Relaxed crystal structures

Ti4OsBi2 (I4/mcm), relaxed in r2SCAN:
{"group": "I4/mcm", "cell": {"a": 10.7, "c": 4.998}, "sites": [["Ti", "16k", 0.0868, 0.202, 0], ["Os", "4a", 0, 0, 0.25], ["Bi", "8h", 0.1406, 0.6406, 0]]}

Ti4OsBi2 (I4/mcm), relaxed in PBEsol:
{"group": "I4/mcm", "cell": {"a": 10.527, "c": 4.984}, "sites": [["Ti", "16k", 0.0861, 0.2034, 0], ["Os", "4a", 0, 0, 0.25], ["Bi", "8h", 0.139, 0.639, 0]]}

Ti5Sn4 (P63/mcm), relaxed in PBEsol:
{"group": "P6_3/mcm", "cell": {"a": 8.284, "c": 5.61}, "sites": [["Ti", "4d", "1/3", "2/3", 0], ["Ti", "6g", 0.2828, 0, 0.25], ["Sn", "2b", 0, 0, 0], ["Sn", "6g", 0.6136, 0, 0.25]]}

TiCuIn (Cmcm), relaxed in r2SCAN:
{"group": "Cmcm", "cell": {"a": 4.271, "b": 10.818, "c": 4.254}, "sites": [["Ti", "4c", 0, 0.0958, 0.25], ["Cu", "4c", 0, 0.7541, 0.25], ["In", "4c", 0, 0.3998, 0.25]]}

TiCuIn (P63/mmc), relaxed in r2SCAN:
{"group": "P6_3/mmc", "cell": {"a": 4.439, "c": 5.863}, "sites": [["Ti", "2a", 0, 0, 0], ["Cu", "2c", "1/3", "2/3", 0.25], ["In", "2d", "1/3", "2/3", 0.75]]}
